Relaxed structures from a DFT study of Mo(NMe2)4 adsorbed on diamond(100)-(2×1), with one H on each dimer atom

They can include metastable forms and reference structures, such as a clean host or a free molecule. Learned potentials proposed many of the starting structures, and made any amorphous part.

A slab (C136H56MoN4), relaxed in r2SCAN+rVV10 with the first 64 atoms held:
197
Lattice="10.0616 0 0 0 10.0616 0 0 0 32" pbc="T T F"
H 0 0.053 5.001
H 2.515 0.054 5
H 5.031 0.055 5
H 7.546 0.054 5
H 0 2.539 5.028
H 2.516 2.54 5.028
H 5.031 2.541 5.029
H 7.546 2.54 5.028
H 0 5.085 5
H 2.516 5.085 5
H 5.031 5.085 5.001
H 7.546 5.085 5
H 0 7.57 5.028
H 2.517 7.57 5.029
H 5.031 7.57 5.028
H 7.545 7.57 5.029
C 0 0.473 6.012
C 2.515 0.473 6.011
C 5.031 0.474 6.012
C 7.546 0.473 6.011
C 0 2.096 6.029
C 2.515 2.097 6.029
C 5.031 2.097 6.03
C 7.546 2.097 6.029
C 0 5.504 6.012
C 2.515 5.504 6.012
C 5.031 5.504 6.012
C 7.546 5.504 6.012
C 0 7.127 6.03
C 2.516 7.127 6.03
C 5.031 7.127 6.029
C 7.546 7.127 6.03
C 1.258 0.11 6.818
C 3.773 0.11 6.818
C 6.288 0.11 6.818
C 8.804 0.11 6.818
C 1.258 2.446 6.843
C 3.773 2.446 6.844
C 6.289 2.446 6.844
C 8.804 2.446 6.843
C 1.258 5.141 6.818
C 3.773 5.141 6.819
C 6.288 5.141 6.819
C 8.804 5.141 6.818
C 1.258 7.477 6.843
C 3.774 7.477 6.843
C 6.288 7.477 6.843
C 8.804 7.477 6.843
C 1.258 3.808 7.638
C 3.773 3.808 7.638
C 6.289 3.808 7.638
C 8.804 3.808 7.638
C 1.258 8.839 7.638
C 3.773 8.839 7.638
C 6.288 8.839 7.638
C 8.804 8.839 7.638
C 1.258 1.258 7.823
C 3.773 1.258 7.823
C 6.288 1.258 7.823
C 8.804 1.258 7.823
C 1.258 6.289 7.823
C 3.773 6.289 7.824
C 6.288 6.289 7.824
C 8.804 6.289 7.823
C 0 3.809 8.563
C 2.515 3.809 8.564
C 5.031 3.808 8.564
C 7.546 3.809 8.563
C 0 8.839 8.563
C 2.515 8.839 8.563
C 5.031 8.839 8.563
C 7.546 8.839 8.563
C 0 1.261 8.675
C 2.515 1.261 8.675
C 5.031 1.261 8.675
C 7.546 1.261 8.674
C 0 6.292 8.675
C 2.515 6.292 8.675
C 5.031 6.292 8.676
C 7.546 6.292 8.675
C 0 2.556 9.456
C 2.515 2.556 9.457
C 5.031 2.556 9.457
C 7.546 2.556 9.456
C 0 7.587 9.457
C 2.515 7.587 9.457
C 5.031 7.587 9.457
C 7.546 7.587 9.457
C 0 0.008 9.568
C 2.515 0.008 9.568
C 5.031 0.008 9.568
C 7.546 0.008 9.568
C 0 5.039 9.569
C 2.515 5.039 9.57
C 5.031 5.039 9.57
C 7.546 5.039 9.569
C 1.258 2.558 10.308
C 3.773 2.558 10.309
C 6.289 2.558 10.307
C 8.803 2.558 10.307
C 1.258 7.589 10.309
C 3.773 7.589 10.309
C 6.289 7.589 10.308
C 8.804 7.589 10.308
C 1.258 0.009 10.493
C 3.773 0.009 10.493
C 6.289 0.009 10.493
C 8.804 0.009 10.493
C 1.258 5.039 10.496
C 3.773 5.039 10.496
C 6.288 5.039 10.495
C 8.804 5.04 10.495
C 1.258 1.37 11.287
C 3.773 1.37 11.287
C 6.289 1.371 11.286
C 8.803 1.371 11.286
C 1.258 3.706 11.315
C 3.773 3.705 11.316
C 6.289 3.706 11.314
C 8.804 3.706 11.314
C 1.258 6.402 11.29
C 3.773 6.402 11.29
C 6.289 6.402 11.29
C 8.804 6.402 11.29
C 1.258 8.738 11.313
C 3.773 8.738 11.313
C 6.289 8.738 11.313
C 8.804 8.738 11.313
C 2.515 1.718 12.102
C 5.032 1.718 12.098
C 7.546 1.72 12.101
C 10.06 1.718 12.099
C -0.001 3.341 12.12
C 2.515 3.341 12.123
C 5.032 3.34 12.121
C 7.546 3.342 12.12
C 0 6.753 12.103
C 2.516 6.754 12.102
C 5.031 6.753 12.103
C 7.546 6.753 12.103
C 0 8.376 12.12
C 2.515 8.376 12.12
C 5.031 8.376 12.12
C 7.546 8.376 12.12
H 2.514 1.274 13.104
H 5.037 1.268 13.094
H 7.546 1.277 13.103
H 10.056 1.27 13.096
H 2.514 3.754 13.139
H 5.034 3.756 13.134
H 7.547 3.761 13.132
H 10.059 3.76 13.133
H 2.516 6.316 13.105
H 5.034 6.314 13.105
H 7.546 6.312 13.105
H 10.059 6.313 13.106
H 0 8.796 13.131
H 2.516 8.796 13.132
H 5.031 8.796 13.131
H 7.546 8.796 13.131
H 3.808 5.159 14.745
H 1.305 5.256 14.788
H 4.052 2.103 14.978
H 0.844 2.24 15.013
H 4.191 0.356 15.279
H 0.476 0.535 15.359
H 5.568 1.424 15.598
C 4.47 1.354 15.654
C 0.332 1.57 15.709
H 9.315 1.785 15.652
C 3.771 4.97 15.828
C 1.375 5.082 15.872
H 4.639 4.362 16.093
N 2.545 4.281 16.191
H 0.466 4.566 16.188
H 3.862 5.946 16.329
H 1.402 6.069 16.357
N 3.996 1.587 17.006
N 0.842 1.77 17.053
Mo 2.486 2.746 17.379
H 4.226 9.627 17.626
H 0.363 9.866 17.709
C 4.501 0.587 17.93
H 5.599 0.625 17.986
C 0.225 0.857 18
H 9.204 1.036 18.066
H 4.105 0.767 18.931
H 0.654 1.001 18.994
N 2.564 3.34 19.223
H 4.658 3.333 19.305
H 0.493 3.596 19.414
C 3.808 3.694 19.886
C 1.411 3.843 19.95
H 3.912 4.781 20.016
H 1.452 4.934 20.085
H 3.861 3.24 20.886
H 1.353 3.393 20.951

A slab (C136H56MoN4), relaxed in r2SCAN+rVV10 with the first 64 atoms held:
197
Lattice="10.0616 0 0 0 10.0616 0 0 0 32" pbc="T T F"
H 0 0.053 5.001
H 2.515 0.054 5
H 5.031 0.055 5
H 7.546 0.054 5
H 0 2.539 5.028
H 2.516 2.54 5.028
H 5.031 2.541 5.029
H 7.546 2.54 5.028
H 0 5.085 5
H 2.516 5.085 5
H 5.031 5.085 5.001
H 7.546 5.085 5
H 0 7.57 5.028
H 2.517 7.57 5.029
H 5.031 7.57 5.028
H 7.545 7.57 5.029
C 0 0.473 6.012
C 2.515 0.473 6.011
C 5.031 0.474 6.012
C 7.546 0.473 6.011
C 0 2.096 6.029
C 2.515 2.097 6.029
C 5.031 2.097 6.03
C 7.546 2.097 6.029
C 0 5.504 6.012
C 2.515 5.504 6.012
C 5.031 5.504 6.012
C 7.546 5.504 6.012
C 0 7.127 6.03
C 2.516 7.127 6.03
C 5.031 7.127 6.029
C 7.546 7.127 6.03
C 1.258 0.11 6.818
C 3.773 0.11 6.818
C 6.288 0.11 6.818
C 8.804 0.11 6.818
C 1.258 2.446 6.843
C 3.773 2.446 6.844
C 6.289 2.446 6.844
C 8.804 2.446 6.843
C 1.258 5.141 6.818
C 3.773 5.141 6.819
C 6.288 5.141 6.819
C 8.804 5.141 6.818
C 1.258 7.477 6.843
C 3.774 7.477 6.843
C 6.288 7.477 6.843
C 8.804 7.477 6.843
C 1.258 3.808 7.638
C 3.773 3.808 7.638
C 6.289 3.808 7.638
C 8.804 3.808 7.638
C 1.258 8.839 7.638
C 3.773 8.839 7.638
C 6.288 8.839 7.638
C 8.804 8.839 7.638
C 1.258 1.258 7.823
C 3.773 1.258 7.823
C 6.288 1.258 7.823
C 8.804 1.258 7.823
C 1.258 6.289 7.823
C 3.773 6.289 7.824
C 6.288 6.289 7.824
C 8.804 6.289 7.823
C 0 3.809 8.563
C 2.515 3.809 8.563
C 5.031 3.808 8.564
C 7.546 3.809 8.563
C 0 8.84 8.563
C 2.515 8.839 8.563
C 5.031 8.839 8.563
C 7.546 8.839 8.563
C 0 1.261 8.675
C 2.515 1.261 8.675
C 5.031 1.261 8.675
C 7.546 1.261 8.675
C 0 6.292 8.675
C 2.515 6.292 8.675
C 5.031 6.292 8.676
C 7.546 6.292 8.675
C 0 2.556 9.457
C 2.515 2.556 9.457
C 5.031 2.556 9.457
C 7.546 2.556 9.457
C 0 7.587 9.456
C 2.515 7.587 9.457
C 5.031 7.587 9.457
C 7.546 7.587 9.457
C 0 0.008 9.569
C 2.515 0.008 9.569
C 5.031 0.008 9.569
C 7.546 0.008 9.569
C 0 5.039 9.568
C 2.515 5.039 9.569
C 5.031 5.039 9.569
C 7.546 5.039 9.569
C 1.258 2.558 10.308
C 3.773 2.558 10.309
C 6.288 2.558 10.309
C 8.804 2.558 10.308
C 1.257 7.589 10.307
C 3.773 7.589 10.308
C 6.288 7.589 10.309
C 8.804 7.589 10.307
C 1.258 0.009 10.494
C 3.773 0.008 10.494
C 6.289 0.008 10.495
C 8.804 0.009 10.494
C 1.258 5.04 10.494
C 3.773 5.039 10.495
C 6.288 5.039 10.495
C 8.804 5.04 10.494
C 1.257 1.371 11.289
C 3.773 1.371 11.288
C 6.289 1.371 11.288
C 8.804 1.371 11.289
C 1.258 3.707 11.313
C 3.773 3.706 11.315
C 6.288 3.706 11.315
C 8.804 3.707 11.313
C 1.257 6.402 11.287
C 3.773 6.402 11.288
C 6.288 6.401 11.289
C 8.804 6.402 11.287
C 1.257 8.738 11.313
C 3.773 8.737 11.314
C 6.288 8.737 11.314
C 8.804 8.737 11.313
C 0 1.721 12.103
C 2.515 1.72 12.102
C 5.031 1.719 12.101
C 7.547 1.721 12.102
C 0 3.344 12.12
C 2.515 3.344 12.12
C 5.03 3.343 12.123
C 7.547 3.344 12.12
C 0 6.752 12.101
C 2.514 6.751 12.099
C 5.03 6.751 12.104
C 7.548 6.751 12.1
C 0 8.374 12.12
C 2.515 8.373 12.119
C 5.031 8.374 12.121
C 7.547 8.373 12.12
H 0 1.28 13.105
H 2.512 1.275 13.102
H 5.031 1.27 13.1
H 7.549 1.276 13.103
H 0 3.764 13.132
H 2.514 3.763 13.133
H 5.029 3.762 13.136
H 7.548 3.764 13.133
H 0 6.309 13.104
H 2.51 6.308 13.096
H 5.028 6.311 13.106
H 7.554 6.307 13.098
H 0 8.793 13.132
H 2.515 8.791 13.132
H 5.03 8.793 13.134
H 7.547 8.791 13.133
H 3.762 2.248 14.825
H 6.269 2.346 14.815
H 3.279 5.325 14.983
H 6.52 5.434 14.967
H 6.626 7.188 15.236
H 2.945 7.04 15.31
H 1.696 5.821 15.613
C 6.919 6.203 15.632
H 8.018 6.152 15.589
C 2.779 6.013 15.67
C 3.81 2.474 15.899
C 6.21 2.57 15.889
H 2.9 3.014 16.171
H 7.076 3.181 16.154
N 4.981 3.281 16.203
H 3.82 1.513 16.435
H 6.281 1.612 16.427
N 3.283 5.816 17.017
N 6.437 5.984 16.984
Mo 4.92 4.835 17.364
H 6.654 8.015 17.574
H 2.834 7.795 17.651
C 6.93 7 17.897
H 1.593 6.588 18.019
C 2.679 6.749 17.953
H 8.027 6.968 17.964
H 3.104 6.609 18.948
H 6.525 6.834 18.897
N 4.973 4.258 19.215
H 7.066 4.245 19.322
H 2.898 4.017 19.382
C 3.808 3.767 19.93
C 6.206 3.895 19.895
H 6.298 2.808 20.031
H 3.84 2.677 20.072
H 3.74 4.222 20.929
H 6.252 4.353 20.893

A slab (C136H56MoN4), relaxed in r2SCAN+rVV10 with the first 64 atoms held:
197
Lattice="10.0616 0 0 0 10.0616 0 0 0 32" pbc="T T F"
H 0 0.053 5.001
H 2.515 0.054 5
H 5.031 0.055 5
H 7.546 0.054 5
H 0 2.539 5.028
H 2.516 2.54 5.028
H 5.031 2.541 5.029
H 7.546 2.54 5.028
H 0 5.085 5
H 2.516 5.085 5
H 5.031 5.085 5.001
H 7.546 5.085 5
H 0 7.57 5.028
H 2.517 7.57 5.029
H 5.031 7.57 5.028
H 7.545 7.57 5.029
C 0 0.473 6.012
C 2.515 0.473 6.011
C 5.031 0.474 6.012
C 7.546 0.473 6.011
C 0 2.096 6.029
C 2.515 2.097 6.029
C 5.031 2.097 6.03
C 7.546 2.097 6.029
C 0 5.504 6.012
C 2.515 5.504 6.012
C 5.031 5.504 6.012
C 7.546 5.504 6.012
C 0 7.127 6.03
C 2.516 7.127 6.03
C 5.031 7.127 6.029
C 7.546 7.127 6.03
C 1.258 0.11 6.818
C 3.773 0.11 6.818
C 6.288 0.11 6.818
C 8.804 0.11 6.818
C 1.258 2.446 6.843
C 3.773 2.446 6.844
C 6.289 2.446 6.844
C 8.804 2.446 6.843
C 1.258 5.141 6.818
C 3.773 5.141 6.819
C 6.288 5.141 6.819
C 8.804 5.141 6.818
C 1.258 7.477 6.843
C 3.774 7.477 6.843
C 6.288 7.477 6.843
C 8.804 7.477 6.843
C 1.258 3.808 7.638
C 3.773 3.808 7.638
C 6.289 3.808 7.638
C 8.804 3.808 7.638
C 1.258 8.839 7.638
C 3.773 8.839 7.638
C 6.288 8.839 7.638
C 8.804 8.839 7.638
C 1.258 1.258 7.823
C 3.773 1.258 7.823
C 6.288 1.258 7.823
C 8.804 1.258 7.823
C 1.258 6.289 7.823
C 3.773 6.289 7.824
C 6.288 6.289 7.824
C 8.804 6.289 7.823
C 0 3.809 8.563
C 2.516 3.808 8.564
C 5.031 3.808 8.564
C 7.546 3.809 8.563
C 0 8.839 8.563
C 2.515 8.839 8.563
C 5.031 8.839 8.563
C 7.546 8.839 8.563
C 0 1.261 8.675
C 2.515 1.261 8.675
C 5.031 1.261 8.675
C 7.546 1.261 8.675
C 0 6.292 8.675
C 2.515 6.292 8.675
C 5.031 6.292 8.676
C 7.546 6.292 8.675
C 0 2.556 9.457
C 2.515 2.556 9.457
C 5.031 2.556 9.457
C 7.546 2.556 9.457
C 0 7.587 9.456
C 2.515 7.587 9.457
C 5.031 7.587 9.457
C 7.546 7.587 9.456
C 0 0.008 9.569
C 2.515 0.008 9.569
C 5.031 0.008 9.569
C 7.546 0.008 9.569
C 0 5.039 9.569
C 2.515 5.039 9.569
C 5.031 5.039 9.569
C 7.546 5.039 9.569
C 1.258 2.558 10.309
C 3.773 2.558 10.309
C 6.288 2.558 10.308
C 8.804 2.558 10.308
C 1.258 7.589 10.308
C 3.773 7.589 10.308
C 6.289 7.589 10.308
C 8.803 7.589 10.307
C 1.258 0.009 10.495
C 3.773 0.009 10.494
C 6.288 0.009 10.494
C 8.804 0.009 10.494
C 1.258 5.04 10.494
C 3.773 5.04 10.495
C 6.289 5.04 10.495
C 8.804 5.04 10.494
C 1.258 1.371 11.289
C 3.773 1.371 11.29
C 6.288 1.371 11.288
C 8.804 1.371 11.288
C 1.258 3.707 11.314
C 3.773 3.707 11.314
C 6.289 3.707 11.314
C 8.804 3.707 11.314
C 1.258 6.402 11.288
C 3.773 6.402 11.289
C 6.289 6.402 11.29
C 8.803 6.402 11.287
C 1.258 8.738 11.314
C 3.773 8.738 11.313
C 6.289 8.738 11.313
C 8.804 8.738 11.313
C 0 1.721 12.102
C 2.515 1.721 12.103
C 5.031 1.721 12.103
C 7.546 1.72 12.101
C 0 3.343 12.12
C 2.515 3.344 12.12
C 5.031 3.344 12.121
C 7.546 3.343 12.12
C -0.001 6.752 12.098
C 2.515 6.752 12.102
C 5.03 6.753 12.103
C 7.547 6.752 12.103
C 0 8.373 12.119
C 2.515 8.374 12.121
C 5.031 8.376 12.118
C 7.546 8.374 12.12
H 0 1.279 13.104
H 2.514 1.28 13.106
H 5.032 1.279 13.106
H 7.545 1.277 13.101
H 0 3.761 13.132
H 2.514 3.764 13.132
H 5.032 3.764 13.132
H 7.547 3.762 13.133
H 2.517 6.309 13.104
H 5.029 6.311 13.104
H 7.551 6.31 13.105
H 10.058 6.309 13.097
H 0 8.788 13.133
H 2.515 8.794 13.133
H 5.031 8.799 13.127
H 7.546 8.793 13.132
H 9.263 5.356 14.838
H 0.955 7.184 14.849
H 8.841 9.825 14.915
H 6.494 7.38 14.953
H 7.778 1.123 15.346
H 5.057 8.32 15.41
H 9.521 1.239 15.626
C 8.665 0.548 15.655
H 5.105 6.577 15.712
C 5.716 7.493 15.712
C 9.05 5.641 15.878
C 0.654 7.38 15.887
H 8 5.419 16.077
N 9.313 7.055 16.099
H 0.828 8.439 16.092
H 9.671 5 16.522
H 1.317 6.786 16.536
N 6.314 7.721 17.015
N 8.505 10.028 16.975
Mo 8.194 8.133 17.269
H 7.33 1.578 17.713
H 4.648 8.808 17.769
C 8.224 0.99 17.969
C 5.297 7.957 18.027
H 9.063 1.695 18.051
H 4.647 7.077 18.141
H 8.069 0.531 18.947
H 5.766 8.159 18.992
N 8.683 7.69 19.09
H 7.348 6.08 19.236
H 0.153 9.116 19.206
C 8.19 6.51 19.781
C 9.841 8.255 19.763
H 8.968 5.739 19.885
H 0.594 7.524 19.863
H 7.847 6.763 20.795
H 9.58 8.591 20.777

A slab (C136H56MoN4), relaxed in r2SCAN+rVV10 with the first 64 atoms held:
197
Lattice="10.0616 0 0 0 10.0616 0 0 0 32" pbc="T T F"
H 0 0.053 5.001
H 2.515 0.054 5
H 5.031 0.055 5
H 7.546 0.054 5
H 0 2.539 5.028
H 2.516 2.54 5.028
H 5.031 2.541 5.029
H 7.546 2.54 5.028
H 0 5.085 5
H 2.516 5.085 5
H 5.031 5.085 5.001
H 7.546 5.085 5
H 0 7.57 5.028
H 2.517 7.57 5.029
H 5.031 7.57 5.028
H 7.545 7.57 5.029
C 0 0.473 6.012
C 2.515 0.473 6.011
C 5.031 0.474 6.012
C 7.546 0.473 6.011
C 0 2.096 6.029
C 2.515 2.097 6.029
C 5.031 2.097 6.03
C 7.546 2.097 6.029
C 0 5.504 6.012
C 2.515 5.504 6.012
C 5.031 5.504 6.012
C 7.546 5.504 6.012
C 0 7.127 6.03
C 2.516 7.127 6.03
C 5.031 7.127 6.029
C 7.546 7.127 6.03
C 1.258 0.11 6.818
C 3.773 0.11 6.818
C 6.288 0.11 6.818
C 8.804 0.11 6.818
C 1.258 2.446 6.843
C 3.773 2.446 6.844
C 6.289 2.446 6.844
C 8.804 2.446 6.843
C 1.258 5.141 6.818
C 3.773 5.141 6.819
C 6.288 5.141 6.819
C 8.804 5.141 6.818
C 1.258 7.477 6.843
C 3.774 7.477 6.843
C 6.288 7.477 6.843
C 8.804 7.477 6.843
C 1.258 3.808 7.638
C 3.773 3.808 7.638
C 6.289 3.808 7.638
C 8.804 3.808 7.638
C 1.258 8.839 7.638
C 3.773 8.839 7.638
C 6.288 8.839 7.638
C 8.804 8.839 7.638
C 1.258 1.258 7.823
C 3.773 1.258 7.823
C 6.288 1.258 7.823
C 8.804 1.258 7.823
C 1.258 6.289 7.823
C 3.773 6.289 7.824
C 6.288 6.289 7.824
C 8.804 6.289 7.823
C 0 3.809 8.563
C 2.516 3.809 8.563
C 5.031 3.808 8.563
C 7.546 3.809 8.563
C 0 8.839 8.563
C 2.515 8.839 8.563
C 5.031 8.839 8.563
C 7.546 8.839 8.563
C 0 1.261 8.674
C 2.515 1.261 8.675
C 5.031 1.261 8.675
C 7.546 1.261 8.675
C 0 6.292 8.675
C 2.515 6.292 8.675
C 5.031 6.292 8.675
C 7.546 6.292 8.675
C 0 2.556 9.456
C 2.516 2.556 9.456
C 5.031 2.556 9.457
C 7.546 2.556 9.456
C 0 7.587 9.456
C 2.515 7.587 9.456
C 5.031 7.587 9.457
C 7.546 7.587 9.457
C 0 0.008 9.568
C 2.515 0.008 9.568
C 5.031 0.008 9.568
C 7.546 0.008 9.568
C 0 5.039 9.569
C 2.515 5.039 9.569
C 5.031 5.039 9.569
C 7.546 5.039 9.569
C 1.258 2.558 10.307
C 3.773 2.558 10.309
C 6.288 2.558 10.308
C 8.803 2.558 10.307
C 1.258 7.589 10.308
C 3.773 7.589 10.307
C 6.289 7.589 10.308
C 8.804 7.589 10.308
C 1.258 0.009 10.493
C 3.773 0.009 10.494
C 6.289 0.009 10.494
C 8.804 0.009 10.493
C 1.258 5.04 10.494
C 3.773 5.04 10.494
C 6.289 5.04 10.495
C 8.804 5.04 10.494
C 1.258 1.371 11.286
C 3.773 1.37 11.289
C 6.288 1.371 11.289
C 8.804 1.371 11.287
C 1.258 3.707 11.313
C 3.773 3.707 11.314
C 6.288 3.707 11.314
C 8.804 3.706 11.313
C 1.258 6.402 11.288
C 3.773 6.402 11.288
C 6.289 6.402 11.29
C 8.804 6.402 11.289
C 1.258 8.738 11.313
C 3.773 8.738 11.312
C 6.289 8.738 11.313
C 8.804 8.738 11.313
C 0 1.719 12.098
C 2.514 1.72 12.102
C 5.031 1.72 12.102
C 7.546 1.721 12.102
C 0 3.342 12.119
C 2.515 3.343 12.12
C 5.031 3.343 12.12
C 7.546 3.343 12.12
C 0 6.752 12.102
C 2.516 6.752 12.1
C 5.03 6.753 12.102
C 7.546 6.753 12.103
C 0.001 8.376 12.12
C 2.516 8.375 12.119
C 5.031 8.375 12.118
C 7.546 8.376 12.12
H 0.003 1.27 13.095
H 2.509 1.278 13.104
H 5.033 1.278 13.104
H 7.545 1.279 13.105
H -0.001 3.763 13.131
H 2.514 3.762 13.133
H 5.03 3.762 13.132
H 7.547 3.762 13.132
H 0 6.31 13.104
H 2.517 6.307 13.099
H 5.029 6.312 13.105
H 7.547 6.312 13.106
H 0.002 8.797 13.131
H 2.515 8.796 13.13
H 5.03 8.796 13.128
H 7.546 8.795 13.132
H 9.161 0.343 14.838
H 3.565 0.201 14.926
H 0.812 2.195 14.89
H 1.283 7.726 14.937
H 2.409 6.419 15.367
H 5.041 9.367 15.353
C 4.361 0.112 15.67
H 4.941 1.048 15.658
H 0.676 6.233 15.68
C 1.503 6.96 15.684
C 9.457 0.116 15.872
C 1.021 1.89 15.924
H 9.306 9.108 16.037
N 0.788 0.464 16.109
H 2.065 2.129 16.139
H 8.773 0.672 16.532
H 0.381 2.501 16.579
N 1.662 7.563 16.994
N 3.795 9.925 16.983
Mo 1.931 9.466 17.272
H 2.907 6.007 17.734
H 5.509 8.896 17.706
C 1.995 6.564 17.995
C 4.837 9.725 17.976
H 5.46 0.565 18.079
H 1.184 5.827 18.098
H 4.393 9.507 18.949
H 2.146 7.038 18.966
N 1.443 9.89 19.098
H 9.999 8.436 19.21
H 2.75 1.46 19.253
C 1.922 1.008 19.801
C 0.302 9.296 19.775
H 1.132 1.763 19.923
H 9.536 10.011 19.892
H 2.279 0.747 20.807
H 0.579 8.952 20.782
